Relaxed structures from a DFT study of gaseous AgH; name: silver monohydride

They can include metastable forms and fragments. An ion may have rearranged or come apart. Learned potentials proposed many of the starting structures.

The neutral form of AgH (1 Ag and 1 H atoms, singlet), relaxed in ωB97X-D3(BJ):
2
pbc="F F F"
Ag 0.01 -0.288 -0.761
H -0.01 0.288 0.761

The cation of AgH (1 Ag and 1 H atoms, charge +1, doublet), relaxed in ωB97X-D3(BJ):
2
pbc="F F F"
Ag 0.026 -0.318 -0.786
H -0.026 0.318 0.786

The anion of AgH (1 Ag and 1 H atoms, charge -1, doublet), relaxed in ωB97X-D3(BJ):
2
pbc="F F F"
Ag 0.007 -0.297 -0.803
H -0.007 0.297 0.803
